Relaxed point defects in Li8TaNb7O24 (R3)

Each is one defect in a periodic cell, named by the atoms that it adds and removes. Nearby atoms may have rearranged, and its site needn't be the most stable one. Unless it was free, the lattice is the bulk crystal's, which may come from another functional.

One O vacancy (Li16Nb14O47Ta2, charge +2), loosely relaxed in r2SCAN:
79
Lattice="-5.1372 -8.8978 0 -10.2743 0 0 0 -5.9319 -9.2493" pbc="T T T"
Li -12.814 -10.351 -9.216
O -6.912 -5.845 -8.677
O -9.267 -13.188 -8.556
O -11.925 -12.051 -8.594
O -6.789 -12.055 -8.577
O -4.437 -10.325 -8.591
O -11.863 -8.739 -8.583
O -4.272 -7.584 -8.589
O -1.897 -5.864 -8.576
O -14.377 -13.241 -8.55
O -9.614 -10.302 -8.54
O -6.728 -8.78 -8.523
O -9.34 -7.65 -8.488
Nb -7.617 -7.28 -7.78
Ta -10.273 -11.855 -7.654
Nb -5.112 -11.856 -7.708
Nb -2.606 -7.38 -7.701
Li -10.519 -8.914 -7.151
Li -7.707 -13.347 -7.042
Li -5.178 -8.906 -6.997
Li -12.87 -13.268 -6.932
O -8.692 -11.655 -6.264
O -11.197 -10.574 -6.29
O -6.071 -10.531 -6.299
O -3.28 -8.83 -6.273
O -11.293 -7.313 -6.263
O -8.604 -6.237 -6.284
O -3.496 -6.117 -6.266
O -5.809 -4.398 -6.284
O -0.663 -4.412 -6.263
O -13.871 -11.732 -6.229
O -6.238 -7.336 -6.228
Nb -12.871 -10.341 -5.376
Nb -10.287 -5.959 -5.396
Nb -5.167 -5.96 -5.377
Nb -7.515 -10.692 -5.095
Li -10.312 -11.836 -4.7
Li -2.601 -7.438 -4.712
Li -10.07 -3.048 -4.667
Li -7.647 -7.342 -4.488
O -9.233 -10.215 -4.042
O -11.938 -9.074 -3.969
O -6.81 -9.105 -3.997
O -9.558 -7.38 -3.975
O -4.494 -7.367 -3.957
O -9.346 -4.688 -3.959
O -4.209 -4.599 -4.007
O -7.027 -2.891 -3.958
O -14.415 -10.238 -3.937
O -11.856 -5.841 -3.945
O -6.668 -5.772 -3.921
O -1.703 -3.043 -3.92
Nb -10.263 -8.895 -3.091
Nb -7.695 -4.406 -3.053
Ta -5.136 -8.898 -3.028
Nb -2.632 -4.607 -2.984
Li -12.84 -10.361 -2.404
Li -5.253 -5.961 -2.368
Li -10.231 -5.91 -2.387
Li -2.57 -1.433 -2.125
O -13.848 -8.736 -1.652
O -11.196 -7.561 -1.707
O -6.07 -7.62 -1.681
O -3.47 -3.127 -1.686
O -5.812 -1.43 -1.671
O -8.737 -8.754 -1.617
O -8.392 -5.853 -1.63
O -3.338 -5.863 -1.638
O -11.277 -4.341 -1.613
O -6.14 -4.327 -1.613
O -8.601 -3.127 -1.645
O -0.65 -1.41 -1.626
Nb -12.817 -7.388 -0.762
Nb -10.268 -2.994 -0.751
Nb -5.133 -2.959 -0.768
Nb -7.727 -7.376 -0.745
Li -10.173 -8.868 -0.119
Li -7.707 -4.445 -0.006
Li -0.012 -0.009 -0.008

One O vacancy (Li16Nb14O47Ta2, charge +3, atomic moments summing to 0.8 μB), loosely relaxed in r2SCAN:
79
Lattice="-5.1372 -8.8978 0 -10.2743 0 0 0 -5.9319 -9.2493" pbc="T T T"
Li -12.813 -10.348 -9.216
O -6.908 -5.837 -8.674
O -9.267 -13.182 -8.554
O -6.787 -12.059 -8.578
O -11.918 -12.045 -8.604
O -4.439 -10.318 -8.595
O -11.858 -8.732 -8.592
O -4.28 -7.586 -8.591
O -1.902 -5.864 -8.578
O -14.368 -13.242 -8.55
O -9.616 -10.302 -8.548
O -6.728 -8.788 -8.525
O -9.329 -7.673 -8.465
Nb -7.587 -7.278 -7.771
Nb -5.11 -11.854 -7.713
Nb -2.611 -7.384 -7.705
Ta -10.275 -11.862 -7.637
Li -10.517 -8.908 -7.142
Li -7.702 -13.347 -7.036
Li -5.173 -8.908 -6.993
Li -12.874 -13.271 -6.927
O -8.695 -11.638 -6.27
O -11.2 -10.577 -6.298
O -6.078 -10.534 -6.305
O -3.278 -8.829 -6.277
O -11.303 -7.31 -6.261
O -8.613 -6.253 -6.298
O -3.504 -6.116 -6.27
O -5.811 -4.395 -6.285
O -0.657 -4.417 -6.27
O -13.877 -11.727 -6.233
O -6.25 -7.336 -6.217
Nb -12.878 -10.338 -5.375
Nb -10.316 -5.964 -5.377
Nb -5.161 -5.949 -5.364
Nb -7.515 -10.68 -5.08
Li -10.315 -11.836 -4.689
Li -2.601 -7.438 -4.707
Li -10.075 -3.051 -4.666
Li -7.644 -7.347 -4.471
O -9.232 -10.218 -4.044
O -11.936 -9.076 -3.974
O -6.806 -9.103 -3.999
O -9.557 -7.381 -3.981
O -4.491 -7.368 -3.961
O -9.342 -4.697 -3.97
O -4.207 -4.598 -4.011
O -7.032 -2.889 -3.962
O -14.42 -10.238 -3.943
O -11.857 -5.839 -3.945
O -6.665 -5.77 -3.922
O -1.7 -3.043 -3.922
Nb -10.265 -8.898 -3.093
Nb -7.693 -4.404 -3.054
Ta -5.134 -8.894 -3.024
Nb -2.636 -4.601 -2.979
Li -12.837 -10.361 -2.401
Li -5.249 -5.955 -2.361
Li -10.229 -5.916 -2.392
Li -2.568 -1.431 -2.097
O -13.848 -8.743 -1.653
O -11.2 -7.563 -1.715
O -6.067 -7.625 -1.683
O -3.463 -3.127 -1.691
O -5.812 -1.429 -1.672
O -8.742 -8.749 -1.618
O -8.389 -5.853 -1.632
O -3.337 -5.861 -1.641
O -11.271 -4.347 -1.617
O -6.143 -4.322 -1.612
O -8.603 -3.126 -1.648
O -0.646 -1.406 -1.627
Nb -12.819 -7.389 -0.776
Nb -10.272 -3 -0.764
Nb -5.126 -2.958 -0.776
Nb -7.725 -7.377 -0.746
Li -10.177 -8.867 -0.12
Li -7.703 -4.451 -0.008
Li -0.011 -0.01 -0.008

One Ta vacancy (Li16Nb14O48Ta, charge -5), loosely relaxed in r2SCAN:
79
Lattice="-5.1372 -8.8978 0 -10.2743 0 0 0 -5.9319 -9.2493" pbc="T T T"
Li -10.272 -14.792 -9.248
Li -12.808 -10.403 -9.246
Li -7.737 -10.407 -9.244
O -9.144 -13.416 -8.623
O -14.507 -13.263 -8.596
O -12.179 -12.067 -8.62
O -6.808 -12.007 -8.581
O -4.454 -10.334 -8.587
O -9.487 -10.096 -8.613
O -11.889 -8.79 -8.59
O -6.714 -8.769 -8.584
O -4.233 -7.599 -8.583
O -9.372 -7.487 -8.588
O -6.987 -5.9 -8.587
O -1.802 -5.931 -8.592
Nb -5.138 -11.895 -7.694
Nb -7.734 -7.395 -7.69
Nb -2.532 -7.396 -7.689
Li -8.03 -13.256 -7.066
Li -12.6 -13.109 -7.052
Li -10.185 -9.22 -7.048
Li -5.139 -8.895 -6.979
O -5.984 -10.535 -6.263
O -3.298 -8.814 -6.259
O -11.238 -7.318 -6.268
O -6.131 -7.345 -6.254
O -8.595 -6.073 -6.278
O -3.437 -6.13 -6.256
O -0.715 -4.408 -6.274
O -13.867 -11.761 -6.246
O -8.381 -8.806 -6.249
O -8.568 -11.736 -6.139
O -11.24 -10.454 -6.138
O -5.878 -4.507 -6.133
Nb -12.874 -10.351 -5.365
Nb -7.667 -10.373 -5.361
Nb -5.145 -5.97 -5.359
Nb -10.273 -5.927 -5.402
Li -10.279 -11.857 -5.239
Li -5.097 -11.792 -4.635
Li -7.656 -7.489 -4.64
Li -2.646 -7.421 -4.634
O -9.303 -10.247 -3.976
O -9.584 -7.357 -3.974
O -11.848 -5.814 -3.973
O -9.383 -4.633 -3.968
O -4.223 -4.616 -3.968
O -7.019 -2.933 -3.972
O -14.41 -10.227 -3.891
O -6.787 -9.1 -3.889
O -11.978 -9.037 -3.897
O -4.48 -7.363 -3.885
O -6.738 -5.859 -3.896
O -1.833 -2.904 -3.898
Nb -10.264 -8.903 -3.073
Nb -2.58 -4.454 -3.068
Nb -7.696 -4.433 -3.069
Ta -5.136 -8.896 -2.879
Li -7.602 -10.365 -2.379
Li -12.912 -10.301 -2.384
Li -5.168 -6.03 -2.378
Li -10.272 -5.929 -2.371
O -8.679 -8.819 -1.717
O -11.113 -7.577 -1.65
O -3.287 -5.871 -1.717
O -8.579 -3.11 -1.722
O -13.848 -8.759 -1.604
O -6.036 -7.615 -1.604
O -8.432 -5.837 -1.641
O -11.275 -4.379 -1.645
O -6.113 -4.336 -1.637
O -3.468 -3.125 -1.647
O -5.836 -1.439 -1.644
O -0.656 -1.417 -1.598
Nb -7.864 -7.4 -0.683
Nb -12.747 -7.289 -0.675
Nb -10.209 -3.108 -0.675
Nb -5.137 -2.96 -0.747
Li -5.136 -8.897 -0.144

One Ta vacancy (Li16Nb14O48Ta, charge -4, atomic moments summing to 0.8 μB), loosely relaxed in r2SCAN:
79
Lattice="-5.1372 -8.8978 0 -10.2743 0 0 0 -5.9319 -9.2493" pbc="T T T"
Li -12.805 -10.41 -9.223
O -9.153 -13.404 -8.614
O -14.498 -13.272 -8.587
O -12.151 -12.09 -8.627
O -6.797 -12.019 -8.584
O -4.446 -10.338 -8.595
O -11.879 -8.802 -8.592
O -6.703 -8.79 -8.584
O -9.369 -7.628 -8.576
O -4.236 -7.603 -8.592
O -7.018 -5.937 -8.605
O -1.798 -5.946 -8.611
O -9.401 -10.014 -8.504
Nb -5.131 -11.888 -7.691
Nb -7.696 -7.43 -7.667
Nb -2.538 -7.404 -7.695
Li -7.966 -13.244 -7.051
Li -12.637 -13.113 -7.039
Li -10.236 -9.104 -6.974
Li -5.12 -8.911 -6.985
O -5.985 -10.542 -6.266
O -3.293 -8.808 -6.259
O -11.247 -7.318 -6.267
O -6.126 -7.344 -6.27
O -8.61 -6.079 -6.305
O -3.438 -6.115 -6.28
O -0.726 -4.408 -6.273
O -13.869 -11.762 -6.243
O -8.374 -8.802 -6.216
O -5.885 -4.487 -6.159
O -8.573 -11.742 -6.129
O -11.247 -10.444 -6.138
Nb -12.872 -10.351 -5.361
Nb -7.664 -10.386 -5.355
Nb -10.271 -5.922 -5.408
Nb -5.143 -5.935 -5.396
Li -10.272 -11.846 -5.164
Li -5.1 -11.804 -4.651
Li -2.609 -7.412 -4.678
Li -7.666 -7.499 -4.625
O -9.305 -10.257 -3.964
O -9.589 -7.356 -3.973
O -11.852 -5.817 -3.967
O -9.384 -4.64 -3.968
O -4.235 -4.61 -3.982
O -7.026 -2.935 -3.959
O -14.424 -10.23 -3.882
O -6.775 -9.111 -3.872
O -11.987 -9.04 -3.895
O -4.45 -7.347 -3.91
O -6.733 -5.86 -3.917
O -1.828 -2.924 -3.884
Nb -10.274 -8.902 -3.078
Nb -7.693 -4.453 -3.08
Nb -2.6 -4.472 -3.075
Ta -5.097 -8.827 -2.928
Li -12.903 -10.3 -2.361
Li -7.652 -10.341 -2.418
Li -10.264 -5.95 -2.388
Li -5.175 -5.996 -2.355
O -8.697 -8.813 -1.709
O -11.132 -7.595 -1.651
O -3.291 -5.87 -1.709
O -8.614 -3.113 -1.709
O -3.457 -3.127 -1.654
O -13.886 -8.783 -1.588
O -6.041 -7.624 -1.626
O -8.43 -5.823 -1.625
O -11.252 -4.4 -1.611
O -6.124 -4.333 -1.637
O -5.845 -1.447 -1.644
O -0.699 -1.434 -1.604
Nb -10.282 -3.006 -0.781
Nb -5.124 -2.958 -0.757
Nb -7.868 -7.403 -0.669
Nb -12.753 -7.293 -0.66
Li -5.105 -8.889 -0.128
Li -10.278 -8.862 -0.027
Li -7.678 -4.477 -0.044

One Nb vacancy (Li16Nb13O48Ta2, charge -5), relaxed in r2SCAN:
79
Lattice="-5.1372 -8.8978 0 -10.2743 0 0 0 -5.9319 -9.2493" pbc="T T T"
Li -7.714 -10.348 -9.229
Li -10.24 -5.951 -9.228
Li -5.165 -5.953 -9.232
O -14.454 -13.247 -8.582
O -9.284 -13.194 -8.58
O -6.795 -12.05 -8.592
O -11.918 -11.96 -8.586
O -9.57 -10.351 -8.573
O -4.366 -10.384 -8.592
O -6.575 -8.974 -8.625
O -11.943 -8.814 -8.6
O -9.614 -7.615 -8.623
O -4.245 -7.557 -8.576
O -1.888 -5.884 -8.588
O -6.928 -5.673 -8.619
Nb -5.098 -11.848 -7.692
Nb -2.57 -7.448 -7.697
Ta -10.301 -11.84 -7.649
Li -5.455 -8.807 -7.076
Li -10.033 -8.664 -7.061
Li -7.609 -4.786 -7.057
Li -7.714 -13.339 -6.971
O -13.817 -11.767 -6.258
O -8.71 -11.774 -6.265
O -6.009 -10.579 -6.267
O -11.177 -10.545 -6.29
O -3.285 -8.858 -6.277
O -11.298 -7.314 -6.25
O -3.418 -6.091 -6.258
O -5.795 -4.361 -6.271
O -0.733 -4.368 -6.259
O -6.011 -7.292 -6.152
O -8.451 -8.945 -6.133
O -8.67 -6.006 -6.134
Nb -12.861 -10.374 -5.391
Nb -7.703 -10.394 -5.356
Nb -10.306 -5.905 -5.368
Nb -5.103 -5.947 -5.36
Li -7.71 -7.409 -5.207
Li -5.203 -11.859 -4.632
Li -2.546 -7.352 -4.63
Li -5.09 -3.034 -4.632
O -14.416 -10.238 -3.968
O -11.944 -9.081 -3.975
O -6.775 -9.073 -3.972
O -9.581 -7.385 -3.969
O -6.748 -5.798 -3.99
O -7.017 -2.908 -3.975
O -9.303 -10.309 -3.898
O -4.427 -7.36 -3.897
O -11.837 -5.8 -3.89
O -4.239 -4.651 -3.892
O -9.414 -4.586 -3.894
O -1.905 -2.908 -3.896
Nb -10.263 -8.885 -3.07
Nb -7.696 -4.454 -3.075
Ta -5.152 -8.902 -3.027
Nb -2.573 -4.448 -2.89
Li -12.846 -10.373 -2.366
Li -10.346 -5.854 -2.382
Li -5.032 -5.925 -2.379
Li -2.59 -1.584 -2.376
O -13.855 -8.809 -1.661
O -11.146 -7.565 -1.722
O -6.048 -7.598 -1.661
O -6.106 -4.374 -1.725
O -0.697 -1.427 -1.734
O -8.685 -8.788 -1.631
O -8.402 -5.89 -1.647
O -3.237 -5.87 -1.58
O -11.27 -4.314 -1.592
O -3.468 -3.15 -1.592
O -8.537 -3.13 -1.645
O -5.868 -1.392 -1.645
Nb -12.764 -7.55 -0.665
Nb -7.724 -7.408 -0.736
Nb -5.297 -2.954 -0.687
Nb -10.169 -2.859 -0.665
Li -2.551 -4.471 -0.143

One Nb vacancy (Li16Nb13O48Ta2, charge -4, atomic moments summing to 0.8 μB), loosely relaxed in r2SCAN:
79
Lattice="-5.1372 -8.8978 0 -10.2743 0 0 0 -5.9319 -9.2493" pbc="T T T"
Li -10.241 -5.949 -9.236
Li -5.17 -5.937 -9.207
O -14.471 -13.211 -8.588
O -9.292 -13.198 -8.58
O -6.826 -12.054 -8.583
O -11.931 -11.971 -8.57
O -9.586 -10.352 -8.577
O -4.491 -10.326 -8.587
O -11.955 -8.811 -8.609
O -9.598 -7.618 -8.626
O -4.26 -7.558 -8.585
O -1.893 -5.885 -8.593
O -6.952 -5.69 -8.638
O -6.526 -9.106 -8.496
Nb -5.15 -11.862 -7.672
Nb -2.58 -7.443 -7.7
Ta -10.299 -11.841 -7.644
Li -10.031 -8.662 -7.064
Li -7.572 -4.783 -7.067
Li -7.738 -13.345 -6.979
Li -5.352 -8.816 -6.991
O -8.719 -11.772 -6.26
O -13.833 -11.745 -6.27
O -11.18 -10.55 -6.282
O -3.284 -8.846 -6.27
O -11.28 -7.316 -6.276
O -3.415 -6.097 -6.256
O -5.794 -4.364 -6.265
O -0.739 -4.377 -6.272
O -6.013 -10.593 -6.224
O -6.007 -7.283 -6.153
O -8.651 -6.002 -6.16
O -8.445 -8.939 -6.14
Nb -12.862 -10.381 -5.394
Nb -10.28 -5.917 -5.401
Nb -5.099 -5.944 -5.352
Nb -7.721 -10.39 -5.346
Li -7.692 -7.41 -5.189
Li -2.564 -7.395 -4.679
Li -5.202 -11.832 -4.63
Li -5.1 -3.029 -4.64
O -14.41 -10.231 -3.958
O -11.943 -9.076 -3.97
O -6.784 -9.08 -3.956
O -9.566 -7.377 -3.989
O -6.745 -5.785 -3.976
O -7.028 -2.903 -3.971
O -9.315 -10.303 -3.879
O -4.428 -7.352 -3.893
O -11.834 -5.849 -3.916
O -9.425 -4.587 -3.905
O -4.228 -4.639 -3.877
O -1.914 -2.926 -3.886
Nb -10.269 -8.851 -3.081
Nb -7.718 -4.449 -3.08
Ta -5.149 -8.895 -3.025
Nb -2.514 -4.517 -2.952
Li -12.87 -10.372 -2.386
Li -7.69 -10.44 -2.415
Li -5.034 -5.916 -2.372
Li -10.312 -5.856 -2.35
O -13.865 -8.79 -1.657
O -11.148 -7.561 -1.724
O -6.057 -7.594 -1.658
O -6.088 -4.334 -1.712
O -0.69 -1.425 -1.73
O -8.704 -8.796 -1.629
O -8.392 -5.883 -1.646
O -3.237 -5.83 -1.568
O -11.286 -4.315 -1.602
O -8.523 -3.14 -1.62
O -3.461 -3.106 -1.594
O -5.898 -1.415 -1.615
Nb -5.16 -2.941 -0.797
Nb -12.771 -7.537 -0.661
Nb -7.732 -7.424 -0.74
Nb -10.172 -2.853 -0.66
Li -2.54 -4.482 -0.148
Li -7.745 -4.462 -0.026

One interstitial O atom (Li16Nb14O49Ta2, charge -2), loosely relaxed in r2SCAN:
81
Lattice="-5.1372 -8.8978 0 -10.2743 0 0 0 -5.9319 -9.2493" pbc="T T T"
Li -2.573 -10.348 -9.211
O -2.198 -6.188 -9.201
Li -0.081 -5.879 -9.083
O -9.282 -13.2 -8.594
O -11.887 -12.017 -8.571
O -9.545 -10.317 -8.562
O -6.743 -8.737 -8.566
O -9.354 -7.556 -8.591
O -6.998 -5.838 -8.58
O -14.38 -13.176 -8.547
O -6.788 -12.155 -8.537
O -4.478 -10.329 -8.538
O -11.77 -8.766 -8.528
O -4.231 -7.63 -8.505
Ta -10.221 -11.848 -7.653
Nb -7.707 -7.366 -7.683
Nb -5.106 -11.87 -7.593
Nb -2.361 -7.316 -7.595
O -0.976 -5.841 -7.344
Li -12.803 -13.311 -6.98
Li -5.067 -8.811 -7.049
Li -7.544 -13.272 -6.855
Li -10.252 -8.946 -6.929
O -13.725 -11.69 -6.305
O -8.656 -11.69 -6.276
O -11.141 -10.576 -6.268
O -6.055 -10.396 -6.319
O -3.261 -8.833 -6.295
O -6.123 -7.244 -6.261
O -8.622 -6.065 -6.268
O -3.454 -6.068 -6.278
O -5.763 -4.365 -6.268
O -8.391 -8.778 -6.239
O -11.342 -7.632 -5.961
O -0.589 -4.015 -5.956
Nb -10.394 -5.918 -5.537
Nb -12.828 -10.303 -5.37
Nb -7.657 -10.301 -5.356
Nb -5.113 -5.931 -5.353
Li -10.285 -11.832 -4.684
Li -7.758 -7.332 -4.671
Li -12.812 -7.431 -4.601
Li -10.248 -2.997 -4.455
O -9.662 -7.304 -4.052
O -14.453 -10.217 -3.981
O -9.334 -10.226 -4.016
O -4.426 -7.345 -3.961
O -11.872 -5.708 -4.013
O -6.794 -9.022 -3.929
O -6.678 -5.783 -3.948
O -9.326 -4.651 -3.934
O -4.238 -4.579 -3.932
O -7.013 -2.882 -3.947
O -1.903 -2.832 -3.909
O -12.042 -9.104 -3.844
Nb -10.272 -8.84 -3.133
Ta -5.115 -8.865 -3.022
Nb -7.682 -4.422 -3.047
Nb -2.571 -4.377 -3.042
Li -10.214 -5.891 -2.485
Li -12.783 -10.342 -2.362
Li -5.141 -5.853 -2.319
Li -2.557 -1.352 -2.097
O -8.801 -8.584 -1.83
O -13.832 -8.719 -1.652
O -11.219 -7.503 -1.712
O -6.018 -7.545 -1.691
O -11.233 -4.303 -1.651
O -0.605 -1.436 -1.694
O -8.381 -5.807 -1.629
O -3.255 -5.817 -1.616
O -6.108 -4.264 -1.585
O -8.58 -3.094 -1.637
O -3.421 -3.095 -1.595
O -5.774 -1.365 -1.603
Nb -12.817 -7.357 -0.75
Nb -7.699 -7.388 -0.752
Nb -10.243 -2.969 -0.729
Nb -5.086 -2.87 -0.664
Li -7.631 -4.458 -0.078
Li -5.064 -0.024 -0.023

One interstitial O atom (Li16Nb14O49Ta2, charge -1, atomic moments summing to 0.9 μB), loosely relaxed in r2SCAN:
81
Lattice="-5.1372 -8.8978 0 -10.2743 0 0 0 -5.9319 -9.2493" pbc="T T T"
Li -10.298 -5.947 -9.205
O -2.226 -5.98 -8.962
O -9.328 -13.142 -8.622
O -11.941 -12.004 -8.551
O -9.582 -10.29 -8.556
O -4.453 -10.326 -8.568
O -6.693 -8.737 -8.557
O -9.288 -7.601 -8.619
O -6.995 -5.825 -8.562
O -14.417 -13.204 -8.538
O -6.802 -12.099 -8.538
O -11.797 -8.745 -8.548
O -4.207 -7.622 -8.525
Ta -10.262 -11.83 -7.659
Nb -7.674 -7.363 -7.674
Nb -5.112 -11.843 -7.637
Nb -2.46 -7.381 -7.585
O -11.045 -6.241 -7.315
Li -12.817 -13.306 -6.97
Li -10.207 -8.953 -6.986
Li -5.099 -8.836 -7.049
Li -7.642 -13.229 -6.911
O -8.687 -11.668 -6.281
O -11.18 -10.562 -6.262
O -6.036 -10.444 -6.293
O -3.286 -8.832 -6.28
O -6.075 -7.248 -6.264
O -5.762 -4.362 -6.268
O -13.803 -11.7 -6.249
O -8.365 -8.775 -6.238
O -8.577 -6.082 -6.223
O -3.397 -6.056 -6.241
O -0.663 -4.148 -6.073
O -11.264 -7.671 -5.933
Nb -10.325 -5.911 -5.451
Nb -7.664 -10.309 -5.361
Nb -5.097 -5.916 -5.356
Nb -12.846 -10.32 -5.345
Li -15.378 -11.856 -4.654
Li -10.281 -11.825 -4.673
Li -7.726 -7.352 -4.658
Li -12.837 -7.388 -4.536
O -9.32 -10.213 -3.998
O -9.633 -7.275 -3.975
O -6.678 -5.762 -3.959
O -11.85 -5.733 -3.985
O -9.335 -4.614 -3.988
O -14.45 -10.213 -3.949
O -12.02 -9.068 -3.876
O -6.795 -9.029 -3.928
O -4.438 -7.331 -3.94
O -4.226 -4.577 -3.932
O -7.013 -2.865 -3.937
O -1.884 -2.843 -3.935
Nb -10.266 -8.841 -3.099
Nb -7.703 -4.419 -3.063
Nb -2.552 -4.378 -3.052
Ta -5.126 -8.858 -3.018
Li -12.808 -10.335 -2.354
Li -10.241 -5.897 -2.429
Li -5.128 -5.856 -2.348
Li -7.698 -10.276 -2.223
O -8.754 -8.625 -1.797
O -11.213 -7.524 -1.68
O -6.032 -7.534 -1.686
O -8.589 -3.089 -1.653
O -13.852 -8.716 -1.629
O -8.407 -5.773 -1.642
O -3.247 -5.818 -1.619
O -11.241 -4.301 -1.645
O -6.107 -4.265 -1.607
O -3.425 -3.09 -1.62
O -5.781 -1.364 -1.614
O -0.647 -1.384 -1.631
Nb -7.71 -7.355 -0.767
Nb -12.825 -7.352 -0.738
Nb -10.249 -2.955 -0.744
Nb -5.1 -2.89 -0.708
Li -7.67 -4.42 -0.065
Li -10.201 -8.895 -0.01
Li -2.561 -4.41 -0.017

One interstitial Ta atom (Li16Nb14O48Ta3, charge +5), loosely relaxed in r2SCAN:
81
Lattice="-5.1372 -8.8978 0 -10.2743 0 0 0 -5.9319 -9.2493" pbc="T T T"
Li -7.663 -10.365 -9.183
Li -10.256 -5.902 -9.192
O -14.366 -13.201 -8.582
O -11.908 -12.018 -8.588
O -9.572 -10.286 -8.559
O -4.374 -10.257 -8.604
O -11.84 -8.762 -8.625
O -6.65 -8.736 -8.57
O -9.356 -7.56 -8.569
O -4.244 -7.434 -8.572
O -6.878 -5.848 -8.582
O -9.21 -13.194 -8.454
O -6.781 -12.103 -8.462
O -1.918 -5.779 -8.467
Nb -4.925 -11.772 -7.699
Nb -2.573 -7.549 -7.672
Nb -7.674 -7.383 -7.728
Ta -10.353 -11.722 -7.626
Li -5.161 -5.907 -7.635
Ta -7.654 -13.322 -7.024
Li -10.173 -8.84 -6.959
Li -5.177 -8.826 -6.966
Li -7.636 -4.459 -6.939
O -8.574 -11.777 -6.293
O -13.813 -11.736 -6.256
O -11.141 -10.545 -6.261
O -5.992 -10.548 -6.294
O -8.3 -8.779 -6.262
O -3.24 -8.8 -6.28
O -11.256 -7.215 -6.294
O -6.046 -7.154 -6.288
O -8.572 -6.066 -6.288
O -3.43 -5.956 -6.278
O -5.705 -4.385 -6.271
O -0.752 -4.366 -6.251
Nb -12.843 -10.351 -5.319
Nb -7.541 -10.203 -5.273
Nb -10.166 -6.029 -5.293
Nb -5.269 -5.881 -5.068
Li -7.676 -7.396 -4.693
Li -10.225 -11.843 -4.63
Li -5.125 -11.841 -4.63
Li -2.544 -7.335 -4.617
O -14.377 -10.211 -3.966
O -9.261 -10.23 -4.045
O -11.926 -9.025 -4.019
O -6.724 -9.025 -3.951
O -9.525 -7.33 -3.971
O -11.809 -5.752 -3.963
O -9.351 -4.576 -3.968
O -6.996 -2.871 -3.967
O -1.86 -2.862 -3.956
O -4.406 -7.331 -3.935
O -6.767 -5.804 -3.896
O -4.213 -4.582 -3.899
Nb -10.262 -8.927 -3.141
Ta -5.029 -8.873 -2.977
Nb -2.496 -4.4 -3.045
Nb -7.754 -4.326 -3.004
Li -12.788 -10.332 -2.299
Li -10.272 -5.904 -2.316
Li -2.509 -1.483 -2.311
Li -5.052 -5.863 -2.159
O -13.79 -8.754 -1.655
O -8.652 -8.751 -1.695
O -11.117 -7.588 -1.685
O -5.76 -1.378 -1.712
O -5.982 -7.555 -1.647
O -8.384 -5.821 -1.604
O -3.169 -5.847 -1.619
O -11.217 -4.276 -1.637
O -6.1 -4.288 -1.63
O -8.543 -3.08 -1.638
O -3.428 -3.109 -1.619
O -0.625 -1.374 -1.642
Nb -7.683 -7.38 -0.871
Nb -12.763 -7.383 -0.772
Nb -5.115 -2.932 -0.785
Nb -10.228 -2.93 -0.749
Li -10.244 -8.88 -0.475
Li -2.518 -4.44 -0.159

One interstitial Nb atom (Li16Nb15O48Ta2, charge +5), loosely relaxed in r2SCAN:
81
Lattice="-5.1372 -8.8978 0 -10.2743 0 0 0 -5.9319 -9.2493" pbc="T T T"
Li -12.842 -10.453 -9.182
Li -7.703 -10.42 -9.201
O -14.407 -13.326 -8.608
O -9.323 -13.347 -8.576
O -11.934 -12.144 -8.563
O -6.817 -12.094 -8.586
O -9.601 -10.383 -8.573
O -11.838 -8.828 -8.569
O -9.4 -7.616 -8.608
O -6.898 -5.962 -8.583
O -1.857 -5.909 -8.597
O -4.509 -10.321 -8.466
O -6.633 -8.793 -8.473
O -4.264 -7.662 -8.448
Nb -5.165 -12.081 -7.707
Ta -10.266 -11.916 -7.685
Nb -7.822 -7.355 -7.686
Nb -2.392 -7.415 -7.665
Li -5.107 -5.929 -7.635
Li -12.765 -13.356 -6.959
Li -10.273 -9.022 -6.964
Nb -5.141 -8.952 -6.972
Li -2.607 -4.491 -6.936
O -13.847 -11.782 -6.279
O -8.689 -11.782 -6.292
O -11.17 -10.683 -6.278
O -5.994 -10.543 -6.266
O -8.33 -8.883 -6.28
O -3.333 -8.926 -6.274
O -6.028 -7.371 -6.286
O -3.515 -6.192 -6.26
O -8.578 -6.145 -6.281
O -5.737 -4.526 -6.295
O -0.682 -4.423 -6.265
O -11.269 -7.342 -6.244
Nb -12.788 -10.61 -5.262
Nb -7.843 -10.415 -5.284
Nb -10.257 -5.96 -5.328
Nb -4.995 -5.838 -5.059
Li -5.136 -2.997 -4.665
Li -12.851 -7.473 -4.634
Li -7.652 -7.496 -4.624
Li -10.263 -2.976 -4.636
O -14.39 -10.288 -3.958
O -9.297 -10.326 -3.976
O -6.763 -9.162 -3.97
O -11.938 -9.104 -4.043
O -9.558 -7.394 -3.998
O -6.732 -5.867 -3.963
O -11.841 -5.847 -3.971
O -9.377 -4.674 -3.963
O -1.861 -2.965 -3.977
O -4.458 -7.413 -3.91
O -4.221 -4.581 -3.876
O -7 -2.988 -3.935
Nb -10.316 -8.892 -3.139
Ta -5.129 -8.985 -3.01
Nb -7.741 -4.565 -3.004
Nb -2.432 -4.462 -2.998
Li -10.261 -6.01 -2.304
Li -7.725 -1.527 -2.302
Li -2.542 -1.5 -2.307
Li -5.12 -6.045 -2.146
O -8.718 -8.827 -1.674
O -11.161 -7.667 -1.713
O -5.811 -1.471 -1.687
O -0.647 -1.502 -1.655
O -13.838 -8.812 -1.627
O -6.063 -7.693 -1.647
O -8.398 -5.92 -1.641
O -3.233 -5.915 -1.628
O -11.235 -4.416 -1.639
O -6.099 -4.398 -1.637
O -8.565 -3.204 -1.619
O -3.416 -3.172 -1.602
Nb -5.124 -3.009 -0.857
Nb -7.741 -7.487 -0.767
Nb -12.818 -7.435 -0.776
Nb -10.237 -3.042 -0.751
Li -10.292 -8.932 -0.472
Li -5.135 -8.947 -0.156
